Relaxed structures from a DFT study of these cases:
- (dimethylamino)dimethyl(3,3,3-trifluoropropyl)silane adsorbed on bare W(110)
- the reaction SiMe2(C2H4CF3)(NMe2) → C7H15F3NSi* + H* (by C-H scission; SiMe2(C2H4CF3)(NMe2) = (dimethylamino)dimethyl(3,3,3-trifluoropropyl)silane) on bare W(110)
- the reaction SiMe2(C2H4CF3)(NMe2) → SiMe2(C2H4CF3)* + NMe2* (SiMe2(C2H4CF3)(NMe2) = (dimethylamino)dimethyl(3,3,3-trifluoropropyl)silane) on bare W(110)
- the reaction SiMe2(C2H4CF3)(NMe2) → SiC6H13NF3* + CH3* (SiMe2(C2H4CF3)(NMe2) = (dimethylamino)dimethyl(3,3,3-trifluoropropyl)silane) on bare W(110)

They can include metastable forms and reference structures, such as a clean host or a free molecule. Learned potentials proposed many of the starting structures, and made any amorphous part.

A slab (C7F3H16NSiW64), relaxed in r2SCAN+rVV10 with the first 32 atoms held:
92
Lattice="10.9511 0 0 -3.6504 10.3248 0 0 0 30" pbc="T T F"
W 0.913 1.291 6
W 3.65 1.291 6
W 6.388 1.291 6
W 9.126 1.291 6
W 0 3.872 6
W 2.738 3.872 6
W 5.476 3.872 6
W 8.213 3.872 6
W -0.913 6.453 6
W 1.825 6.453 6
W 4.563 6.453 6
W 7.301 6.453 6
W -1.825 9.034 6
W 0.913 9.034 6
W 3.65 9.034 6
W 6.388 9.034 6
W 0 0 8.235
W 2.738 0 8.235
W 5.476 0 8.235
W 8.213 0 8.235
W -0.913 2.581 8.235
W 1.825 2.581 8.235
W 4.563 2.581 8.235
W 7.301 2.581 8.235
W -1.825 5.162 8.235
W 0.913 5.162 8.235
W 3.65 5.162 8.235
W 6.388 5.162 8.235
W -2.738 7.744 8.235
W 0 7.744 8.235
W 2.738 7.744 8.235
W 5.476 7.744 8.235
W 0.911 1.289 10.473
W 3.651 1.293 10.473
W 6.388 1.295 10.482
W 9.111 1.3 10.487
W 0.002 3.871 10.471
W 2.741 3.872 10.474
W 5.49 3.859 10.491
W 8.212 3.87 10.477
W -0.911 6.454 10.477
W 1.825 6.454 10.48
W 4.564 6.453 10.476
W 7.299 6.452 10.472
W -1.825 9.036 10.48
W 0.912 9.032 10.475
W 3.653 9.032 10.473
W 6.387 9.035 10.476
W 0.007 -0.001 12.636
W -0.892 2.594 12.622
W 1.821 2.581 12.628
W -1.813 5.182 12.614
W 0.922 5.167 12.645
W 3.647 5.169 12.624
W 6.403 5.167 12.632
W 0.001 7.741 12.649
W 2.731 7.734 12.642
W 5.477 7.74 12.641
W -2.737 7.75 12.64
W -0.92 10.322 12.637
W 1.81 10.3 12.609
W 4.563 10.308 12.627
W 4.56 2.566 12.654
W 7.299 2.586 12.78
H 4.099 2.982 14.919
H 8.461 0.433 14.959
H 9.705 2.453 15.057
H 6.732 5.37 15.137
N 7.584 2.361 15.182
H 6.711 0.418 15.353
H 8.91 4.021 15.362
C 7.657 0.922 15.545
H 4.569 1.394 15.59
C 8.881 2.957 15.592
H 4.342 5.576 15.622
C 4.586 2.47 15.772
F 5.798 7.815 15.758
C 6.381 5 16.115
Si 6.271 3.126 16.194
C 5.047 5.666 16.457
H 7.939 0.788 16.597
H 3.91 2.662 16.614
H 9.072 2.801 16.662
H 7.15 5.319 16.829
C 5.186 7.135 16.753
F 3.987 7.72 16.946
H 4.573 5.228 17.34
F 5.915 7.358 17.87
C 6.567 2.656 17.986
H 6.331 1.61 18.188
H 7.58 2.853 18.34
H 5.893 3.26 18.602

A slab (C7F3H16NSiW64), relaxed in r2SCAN+rVV10 with the first 32 atoms held:
92
Lattice="10.9511 0 0 -3.6504 10.3248 0 0 0 30" pbc="T T F"
W 0.913 1.291 6
W 3.65 1.291 6
W 6.388 1.291 6
W 9.126 1.291 6
W 0 3.872 6
W 2.738 3.872 6
W 5.476 3.872 6
W 8.213 3.872 6
W -0.913 6.453 6
W 1.825 6.453 6
W 4.563 6.453 6
W 7.301 6.453 6
W -1.825 9.034 6
W 0.913 9.034 6
W 3.65 9.034 6
W 6.388 9.034 6
W 0 0 8.235
W 2.738 0 8.235
W 5.476 0 8.235
W 8.213 0 8.235
W -0.913 2.581 8.235
W 1.825 2.581 8.235
W 4.563 2.581 8.235
W 7.301 2.581 8.235
W -1.825 5.162 8.235
W 0.913 5.162 8.235
W 3.65 5.162 8.235
W 6.388 5.162 8.235
W -2.738 7.744 8.235
W 0 7.744 8.235
W 2.738 7.744 8.235
W 5.476 7.744 8.235
W 1.815 6.447 10.45
W 0.915 1.292 10.475
W 3.651 1.292 10.479
W 6.384 1.296 10.471
W 9.124 1.29 10.475
W -0.001 3.868 10.473
W 2.739 3.867 10.476
W 5.479 3.875 10.472
W 8.215 3.874 10.477
W -0.93 6.464 10.48
W 4.553 6.459 10.48
W 7.286 6.47 10.507
W -1.827 9.034 10.471
W 0.92 9.027 10.472
W 3.666 9.025 10.483
W 6.41 9.021 10.493
W 2.743 0.004 12.623
W 5.477 0.035 12.632
W 8.218 0.044 12.608
W -0.907 2.571 12.635
W 1.815 2.579 12.643
W 4.565 2.576 12.646
W 7.293 2.577 12.637
W -1.814 5.129 12.628
W 3.644 5.141 12.604
W 6.362 5.139 12.64
W 0.923 5.165 12.613
W 0.039 7.761 12.591
W -3.641 10.317 12.629
W 2.76 7.765 12.664
W -2.731 7.733 12.804
W 5.47 7.742 12.828
C 3.953 7.944 14.648
H 2.798 7.993 14.63
H 8.698 5.171 14.849
N -2.357 7.307 14.997
Si 6.726 7.347 15.104
H -0.692 6.023 15.156
H 4.138 8.881 15.177
H 4.099 7.118 15.343
H 6.554 4.819 15.432
C -1.763 6.017 15.375
H -0.554 8.311 15.428
H 10.89 0.087 15.474
H -1.986 9.332 15.532
H 9.147 0.074 15.56
C -1.604 8.338 15.745
C 6.297 5.727 15.991
C 6.397 10.119 16.115
H 5.223 5.674 16.178
H -1.901 5.803 16.441
C 6.41 8.642 16.477
H -1.647 8.145 16.823
H 5.458 8.373 16.943
F 10.053 2.001 16.952
H 6.802 5.669 16.961
H 7.17 8.457 17.244
C 10.107 0.702 17.312
F 0.299 0.538 18.015
F 9.088 0.488 18.169

A slab (C7F3H16NSiW64), relaxed in r2SCAN+rVV10 with the first 32 atoms held:
92
Lattice="10.9511 0 0 -3.6504 10.3248 0 0 0 30" pbc="T T F"
W 0.913 1.291 6
W 3.65 1.291 6
W 6.388 1.291 6
W 9.126 1.291 6
W 0 3.872 6
W 2.738 3.872 6
W 5.476 3.872 6
W 8.213 3.872 6
W -0.913 6.453 6
W 1.825 6.453 6
W 4.563 6.453 6
W 7.301 6.453 6
W -1.825 9.034 6
W 0.913 9.034 6
W 3.65 9.034 6
W 6.388 9.034 6
W 0 0 8.235
W 2.738 0 8.235
W 5.476 0 8.235
W 8.213 0 8.235
W -0.913 2.581 8.235
W 1.825 2.581 8.235
W 4.563 2.581 8.235
W 7.301 2.581 8.235
W -1.825 5.162 8.235
W 0.913 5.162 8.235
W 3.65 5.162 8.235
W 6.388 5.162 8.235
W -2.738 7.744 8.235
W 0 7.744 8.235
W 2.738 7.744 8.235
W 5.476 7.744 8.235
W 0.911 1.293 10.473
W 3.65 1.291 10.478
W 6.388 1.289 10.477
W 9.129 1.29 10.475
W -0.015 3.882 10.489
W 2.738 3.873 10.472
W 5.475 3.872 10.474
W 8.218 3.876 10.48
W 7.316 6.442 10.487
W -0.91 6.453 10.481
W 1.824 6.453 10.476
W 4.564 6.451 10.475
W -1.827 9.035 10.472
W 0.913 9.035 10.477
W 3.651 9.033 10.48
W 6.386 9.033 10.472
W 2.733 0.013 12.628
W 1.825 2.58 12.633
W 4.556 2.576 12.636
W 7.287 2.566 12.613
W 10.039 2.563 12.628
W 0.923 5.168 12.628
W 3.655 5.163 12.64
W 6.387 5.153 12.626
W 2.746 7.747 12.637
W 5.475 7.747 12.641
W 0.003 7.751 12.646
W 8.207 7.757 12.611
W 1.826 10.323 12.646
W 4.56 10.316 12.641
W 7.301 10.321 12.643
W -1.817 5.173 12.797
H 0.074 8.077 14.98
H 1.229 4.744 15.111
H 6.933 4.809 15.121
H 8.42 2.983 15.228
H -0.765 3.205 15.22
N 9.045 5.01 15.223
H 7.495 6.451 15.516
H -1.62 8.217 15.499
C 9.24 3.588 15.622
H 2.278 6.88 15.641
F 3.83 4.714 15.735
C 7.68 5.39 15.685
C -0.649 7.798 15.768
C 1.001 5.186 16.097
Si -0.696 5.987 16.185
C 2.105 6.177 16.465
H 9.253 3.473 16.713
H 7.541 5.15 16.745
H -0.298 8.342 16.654
H 1.007 4.339 16.795
C 3.421 5.506 16.751
F 4.404 6.403 16.969
H 1.865 6.764 17.356
F 3.361 4.718 17.848
C -1.214 5.926 17.988
H -2.075 6.566 18.189
H -1.438 4.927 18.365
H -0.383 6.313 18.587

A slab (C7F3H16NSiW64), relaxed in r2SCAN+rVV10 with the first 32 atoms held:
92
Lattice="10.9511 0 0 -3.6504 10.3248 0 0 0 30" pbc="T T F"
W 0.913 1.291 6
W 3.65 1.291 6
W 6.388 1.291 6
W 9.126 1.291 6
W 0 3.872 6
W 2.738 3.872 6
W 5.476 3.872 6
W 8.213 3.872 6
W -0.913 6.453 6
W 1.825 6.453 6
W 4.563 6.453 6
W 7.301 6.453 6
W -1.825 9.034 6
W 0.913 9.034 6
W 3.65 9.034 6
W 6.388 9.034 6
W 0 0 8.235
W 2.738 0 8.235
W 5.476 0 8.235
W 8.213 0 8.235
W -0.913 2.581 8.235
W 1.825 2.581 8.235
W 4.563 2.581 8.235
W 7.301 2.581 8.235
W -1.825 5.162 8.235
W 0.913 5.162 8.235
W 3.65 5.162 8.235
W 6.388 5.162 8.235
W -2.738 7.744 8.235
W 0 7.744 8.235
W 2.738 7.744 8.235
W 5.476 7.744 8.235
W 6.378 1.285 10.45
W 0.898 1.307 10.506
W 3.633 1.301 10.48
W 9.115 1.297 10.48
W 0.022 3.859 10.493
W 2.736 3.872 10.472
W 5.483 3.865 10.472
W 8.229 3.862 10.483
W -0.915 6.452 10.475
W 1.827 6.455 10.476
W 4.564 6.455 10.479
W 7.296 6.458 10.47
W -1.823 9.038 10.477
W 0.911 9.031 10.473
W 3.651 9.03 10.476
W 6.392 9.038 10.472
W 5.487 0.003 12.613
W 4.604 2.599 12.591
W -1.822 5.206 12.608
W 0.921 5.155 12.629
W 3.656 5.166 12.623
W 6.388 5.197 12.631
W 0.006 7.735 12.635
W 2.728 7.742 12.643
W 5.476 7.738 12.645
W 8.205 7.742 12.636
W -0.9 10.294 12.628
W 4.558 10.305 12.604
W 7.276 10.303 12.64
W 7.324 2.603 12.664
W 1.834 2.571 12.806
W 10.035 2.58 12.827
H 7.37 2.834 14.627
C 8.526 2.79 14.645
H 2.315 0.015 14.855
N 2.211 2.152 14.999
Si 0.342 2.192 15.107
H 3.876 0.867 15.162
H 8.709 3.73 15.168
H 8.671 1.967 15.346
C 2.805 0.863 15.38
H 4.014 3.159 15.425
H 0.842 5.248 15.443
H 2.58 4.178 15.532
H -3.463 9.99 15.451
H -0.896 5.258 15.604
C 2.964 3.185 15.743
C -0.085 0.574 15.999
C 0.023 4.966 16.119
H 9.791 0.513 16.175
H 2.665 0.65 16.447
C 0.033 3.489 16.479
H 2.925 2.993 16.822
H 0.409 0.528 16.976
H -0.917 3.223 16.951
F 0.096 7.172 16.952
H 0.796 3.299 17.242
C 0.149 5.874 17.312
F 1.321 5.696 17.963
F -0.833 5.672 18.214

A slab (C7F3H16NSiW64), relaxed in r2SCAN+rVV10 with the first 32 atoms held:
92
Lattice="10.9511 0 0 -3.6504 10.3248 0 0 0 30" pbc="T T F"
W 0.913 1.291 6
W 3.65 1.291 6
W 6.388 1.291 6
W 9.126 1.291 6
W 0 3.872 6
W 2.738 3.872 6
W 5.476 3.872 6
W 8.213 3.872 6
W -0.913 6.453 6
W 1.825 6.453 6
W 4.563 6.453 6
W 7.301 6.453 6
W -1.825 9.034 6
W 0.913 9.034 6
W 3.65 9.034 6
W 6.388 9.034 6
W 0 0 8.235
W 2.738 0 8.235
W 5.476 0 8.235
W 8.213 0 8.235
W -0.913 2.581 8.235
W 1.825 2.581 8.235
W 4.563 2.581 8.235
W 7.301 2.581 8.235
W -1.825 5.162 8.235
W 0.913 5.162 8.235
W 3.65 5.162 8.235
W 6.388 5.162 8.235
W -2.738 7.744 8.235
W 0 7.744 8.235
W 2.738 7.744 8.235
W 5.476 7.744 8.235
W 0.91 1.29 10.471
W 3.648 1.292 10.474
W 6.388 1.292 10.478
W 9.126 1.289 10.478
W 0.003 3.871 10.471
W 2.737 3.875 10.475
W 5.475 3.873 10.481
W 8.214 3.87 10.476
W -0.908 6.46 10.484
W 1.81 6.465 10.491
W 4.563 6.454 10.473
W 7.299 6.454 10.473
W -1.81 9.024 10.489
W 0.916 9.032 10.481
W 3.65 9.034 10.473
W 6.391 9.031 10.475
W -0.001 0.013 12.634
W 2.74 0.019 12.611
W 5.482 0.006 12.635
W 8.217 0.002 12.635
W 1.824 2.582 12.642
W 4.56 2.588 12.636
W 7.299 2.578 12.646
W 10.04 2.573 12.64
W 0.909 5.145 12.631
W 9.114 5.136 12.601
W 3.648 5.159 12.636
W 6.376 5.154 12.636
W 5.475 7.744 12.632
W 8.203 7.738 12.642
W 2.739 7.752 12.634
W 0.01 7.746 12.794
H -2.415 7.17 14.761
H -0.844 5.491 15.163
H 3.17 7.226 15.214
H 5.214 0.193 15.272
N -0.384 7.562 15.28
H -2.08 8.865 15.32
H 0.871 5.846 15.431
H 3.487 0.482 15.51
C -1.834 7.814 15.468
C -0.147 6.151 15.688
H 3.499 8.896 15.675
F 5.654 7.538 15.864
C 4.379 0.045 15.969
C 3.323 7.895 16.076
H -2.187 7.488 16.453
Si 0.504 8.609 16.5
C 4.607 7.447 16.718
H -0.304 6.01 16.766
H 4.607 0.641 16.86
C 2.141 7.857 17.031
F 4.553 6.166 17.134
H 1.983 6.839 17.398
F 4.928 8.195 17.797
H 2.39 8.452 17.919
H -1.445 9.206 17.956
C -0.523 8.633 18.068
H -0.787 7.641 18.441
H 0.069 9.123 18.846

A slab (C7F3H16NSiW64), relaxed in r2SCAN+rVV10 with the first 32 atoms held:
92
Lattice="10.9511 0 0 -3.6504 10.3248 0 0 0 30" pbc="T T F"
W 0.913 1.291 6
W 3.65 1.291 6
W 6.388 1.291 6
W 9.126 1.291 6
W 0 3.872 6
W 2.738 3.872 6
W 5.476 3.872 6
W 8.213 3.872 6
W -0.913 6.453 6
W 1.825 6.453 6
W 4.563 6.453 6
W 7.301 6.453 6
W -1.825 9.034 6
W 0.913 9.034 6
W 3.65 9.034 6
W 6.388 9.034 6
W 0 0 8.235
W 2.738 0 8.235
W 5.476 0 8.235
W 8.213 0 8.235
W -0.913 2.581 8.235
W 1.825 2.581 8.235
W 4.563 2.581 8.235
W 7.301 2.581 8.235
W -1.825 5.162 8.235
W 0.913 5.162 8.235
W 3.65 5.162 8.235
W 6.388 5.162 8.235
W -2.738 7.744 8.235
W 0 7.744 8.235
W 2.738 7.744 8.235
W 5.476 7.744 8.235
W 0.911 1.29 10.478
W 3.652 1.291 10.473
W 6.387 1.291 10.475
W 9.127 1.29 10.48
W -0.002 3.872 10.472
W 2.74 3.873 10.478
W 5.461 3.884 10.49
W 8.211 3.871 10.474
W 1.84 6.443 10.487
W 4.563 6.449 10.481
W -0.91 6.454 10.473
W 7.3 6.451 10.473
W -1.825 9.033 10.48
W 0.914 9.034 10.476
W 3.648 9.036 10.473
W 6.389 9.036 10.475
W -0.001 0.002 12.649
W 5.474 0.002 12.64
W 8.218 0.008 12.641
W 1.814 2.562 12.615
W 4.549 2.576 12.632
W 7.305 2.575 12.624
W 10.031 2.576 12.645
W -1.821 5.162 12.629
W 0.892 5.151 12.623
W -2.73 7.746 12.637
W -0.007 7.743 12.636
W 2.738 7.759 12.628
W 5.49 7.767 12.61
W -0.914 10.318 12.64
W 6.391 5.178 12.652
W 3.654 5.157 12.781
H 6.867 4.787 14.927
H 2.488 7.302 14.962
H 4.228 2.374 15.148
H 1.253 5.273 15.059
N 3.373 5.379 15.186
H 2.059 3.711 15.368
H 4.237 7.326 15.358
C 3.294 6.817 15.55
H 6.627 2.184 15.593
C 2.08 4.775 15.596
H 6.392 6.363 15.618
C 6.375 5.285 15.785
F 1.52 10.262 15.762
C 4.593 2.746 16.12
Si 4.691 4.62 16.199
C 5.937 2.088 16.44
H 7.048 5.08 16.627
H 3.011 6.95 16.601
C 5.812 0.618 16.738
H 1.887 4.933 16.665
H 3.838 2.422 16.847
F 7.018 0.036 16.895
H 6.424 2.53 17.314
F 5.118 0.394 17.877
C 4.39 5.088 17.99
H 4.603 6.14 18.191
H 3.382 4.868 18.346
H 5.078 4.5 18.606

A slab (C7F3H16NSiW64), relaxed in r2SCAN+rVV10 with the first 32 atoms held:
92
Lattice="10.9511 0 0 -3.6504 10.3248 0 0 0 30" pbc="T T F"
W 0.913 1.291 6
W 3.65 1.291 6
W 6.388 1.291 6
W 9.126 1.291 6
W 0 3.872 6
W 2.738 3.872 6
W 5.476 3.872 6
W 8.213 3.872 6
W -0.913 6.453 6
W 1.825 6.453 6
W 4.563 6.453 6
W 7.301 6.453 6
W -1.825 9.034 6
W 0.913 9.034 6
W 3.65 9.034 6
W 6.388 9.034 6
W 0 0 8.235
W 2.738 0 8.235
W 5.476 0 8.235
W 8.213 0 8.235
W -0.913 2.581 8.235
W 1.825 2.581 8.235
W 4.563 2.581 8.235
W 7.301 2.581 8.235
W -1.825 5.162 8.235
W 0.913 5.162 8.235
W 3.65 5.162 8.235
W 6.388 5.162 8.235
W -2.738 7.744 8.235
W 0 7.744 8.235
W 2.738 7.744 8.235
W 5.476 7.744 8.235
W 0.913 1.288 10.48
W 3.651 1.285 10.479
W 6.388 1.291 10.473
W 9.123 1.291 10.474
W 0.004 3.868 10.473
W 2.739 3.869 10.477
W 5.461 3.871 10.478
W 8.209 3.871 10.475
W 1.844 6.442 10.483
W 4.567 6.444 10.481
W -0.913 6.455 10.479
W 7.299 6.457 10.485
W -1.824 9.032 10.485
W 0.914 9.031 10.474
W 3.649 9.036 10.47
W 6.392 9.038 10.474
W 8.213 0.004 12.639
W 10.949 0.002 12.64
W -0.904 2.583 12.644
W 1.832 2.567 12.634
W 4.579 2.565 12.616
W 7.312 2.604 12.629
W -1.773 5.126 12.647
W 0.944 5.139 12.629
W 2.738 7.738 12.628
W 5.443 7.786 12.625
W -0.929 10.315 12.643
W 1.821 10.31 12.634
W 6.419 5.197 12.662
W -2.734 7.74 12.699
W 0.006 7.726 12.655
W 3.67 5.158 12.789
H -1.447 6.829 13.764
C 6.432 6.73 14.395
H 5.709 7.593 14.631
H 7.383 7.096 14.854
N 3.934 5.143 15.175
H 4.279 3.039 15.338
H 6.607 3.283 15.44
H 1.942 5.801 15.436
H 3.138 7.106 15.428
H 2.588 3.544 15.5
H 8.607 4.731 15.45
Si 5.642 5.59 15.681
C 3.618 3.806 15.751
C 2.943 6.085 15.767
F 8.9 2.232 16.245
C 6.665 4.089 16.179
C 8.127 4.47 16.403
H 3.725 3.818 16.845
H 2.978 6.055 16.861
C 8.94 3.348 16.993
F -0.714 3.7 17.119
H 6.24 3.702 17.113
H 8.242 5.32 17.08
H 5.009 7.575 17.08
C 5.524 6.626 17.241
H 6.536 6.865 17.579
H 5.026 6.1 18.059
F 8.505 3.006 18.228

A slab (C7F3H16NSiW64), relaxed in r2SCAN+rVV10 with the first 32 atoms held:
92
Lattice="10.9511 0 0 -3.6504 10.3248 0 0 0 30" pbc="T T F"
W 0.913 1.291 6
W 3.65 1.291 6
W 6.388 1.291 6
W 9.126 1.291 6
W 0 3.872 6
W 2.738 3.872 6
W 5.476 3.872 6
W 8.213 3.872 6
W -0.913 6.453 6
W 1.825 6.453 6
W 4.563 6.453 6
W 7.301 6.453 6
W -1.825 9.034 6
W 0.913 9.034 6
W 3.65 9.034 6
W 6.388 9.034 6
W 0 0 8.235
W 2.738 0 8.235
W 5.476 0 8.235
W 8.213 0 8.235
W -0.913 2.581 8.235
W 1.825 2.581 8.235
W 4.563 2.581 8.235
W 7.301 2.581 8.235
W -1.825 5.162 8.235
W 0.913 5.162 8.235
W 3.65 5.162 8.235
W 6.388 5.162 8.235
W -2.738 7.744 8.235
W 0 7.744 8.235
W 2.738 7.744 8.235
W 5.476 7.744 8.235
W 0.916 1.291 10.468
W 3.654 1.29 10.464
W 6.401 1.284 10.483
W 9.116 1.296 10.483
W 0 3.872 10.467
W 2.739 3.872 10.472
W 5.479 3.878 10.494
W 8.201 3.885 10.476
W 1.832 6.447 10.482
W 4.576 6.442 10.491
W -0.912 6.457 10.474
W 7.295 6.455 10.483
W -1.827 9.031 10.477
W 0.908 9.032 10.473
W 3.654 9.025 10.475
W 6.376 9.047 10.471
W 4.55 2.545 12.611
W -0.881 2.598 12.609
W 1.833 2.573 12.616
W -1.804 5.18 12.612
W 0.895 5.175 12.622
W -2.726 7.746 12.634
W -0.001 7.737 12.646
W 2.727 7.753 12.62
W 5.471 7.783 12.647
W -3.647 10.321 12.622
W -0.926 10.323 12.64
W 1.791 10.303 12.611
W 8.234 0.019 12.726
W 7.278 2.536 12.704
W 3.633 5.139 12.727
W 6.419 5.137 12.744
N 7.751 1.294 14.466
H 7.192 4.498 14.647
H 2.795 4.76 14.652
H 5.786 0.486 14.834
H 9.733 2.069 14.819
Si 5.098 6.171 14.794
C 6.66 0.889 15.371
C 8.842 1.715 15.366
C 6.555 5.071 15.385
C 3.499 5.284 15.359
H 6.041 8.307 15.705
H 4.286 8.296 15.762
H 6.288 1.746 15.949
H 7.286 5.693 15.907
H 2.851 6.01 15.857
H 9.188 0.878 15.985
H 8.507 2.529 16.02
H 6.173 4.283 16.04
H 3.775 4.482 16.048
C 5.174 7.691 15.961
H 7.005 0.119 16.069
C 5.225 7.305 17.44
H 4.364 6.7 17.736
H 6.126 6.737 17.682
F 6.275 9.331 18.085
F 4.112 9.262 18.185
C 5.23 8.515 18.336
F 5.299 8.176 19.637

A slab (C7F3H16NSiW64), relaxed in r2SCAN+rVV10 with the first 32 atoms held:
92
Lattice="10.9511 0 0 -3.6504 10.3248 0 0 0 30" pbc="T T F"
W 0.913 1.291 6
W 3.65 1.291 6
W 6.388 1.291 6
W 9.126 1.291 6
W 0 3.872 6
W 2.738 3.872 6
W 5.476 3.872 6
W 8.213 3.872 6
W -0.913 6.453 6
W 1.825 6.453 6
W 4.563 6.453 6
W 7.301 6.453 6
W -1.825 9.034 6
W 0.913 9.034 6
W 3.65 9.034 6
W 6.388 9.034 6
W 0 0 8.235
W 2.738 0 8.235
W 5.476 0 8.235
W 8.213 0 8.235
W -0.913 2.581 8.235
W 1.825 2.581 8.235
W 4.563 2.581 8.235
W 7.301 2.581 8.235
W -1.825 5.162 8.235
W 0.913 5.162 8.235
W 3.65 5.162 8.235
W 6.388 5.162 8.235
W -2.738 7.744 8.235
W 0 7.744 8.235
W 2.738 7.744 8.235
W 5.476 7.744 8.235
W 0.914 1.296 10.48
W 3.655 1.294 10.478
W 6.39 1.288 10.478
W 9.127 1.291 10.471
W -0.009 3.87 10.462
W 2.728 3.871 10.482
W 5.475 3.872 10.477
W 8.205 3.879 10.482
W 4.557 6.442 10.479
W -0.927 6.458 10.484
W 1.826 6.452 10.472
W 7.288 6.454 10.488
W -1.827 9.038 10.469
W 0.917 9.033 10.478
W 3.654 9.04 10.468
W 6.405 9.035 10.477
W 2.743 0.012 12.631
W 10.934 0.019 12.621
W -0.911 2.594 12.636
W 1.831 2.576 12.634
W 4.553 2.575 12.634
W 7.299 2.559 12.616
W 3.654 5.137 12.646
W -1.794 5.166 12.612
W 5.47 7.741 12.646
W -0.033 7.786 12.612
W 1.822 10.303 12.647
W 4.553 10.306 12.637
W 0.911 5.186 12.667
W 6.379 5.154 12.743
W 2.718 7.736 12.67
W -2.723 7.754 12.782
C 2.431 6.014 14.35
H 6.696 4.277 14.691
H 1.462 5.611 14.755
H 2.485 7.054 14.769
H 3.216 5.436 14.89
Si 6.464 6.959 14.865
N 8.164 7.655 15.063
H -1.716 5.832 15.288
H 4.445 9.296 15.322
H 7.421 9.63 15.286
C 6.555 5.128 15.411
H -0.784 7.298 15.605
H -1.794 9.444 15.579
C -1.767 6.83 15.73
C -2.771 8.976 15.724
H 5.631 4.88 15.937
H 7.4 4.993 16.09
H 4.553 6.919 16.326
C 5.396 7.619 16.317
C 4.845 9.038 16.311
H 5.598 9.785 16.565
H -1.982 6.74 16.804
H -2.968 8.873 16.799
F 2.663 8.406 16.987
H 5.952 7.428 17.244
F 6.888 0.155 17.26
C 3.708 9.219 17.278
F 4.062 8.946 18.553
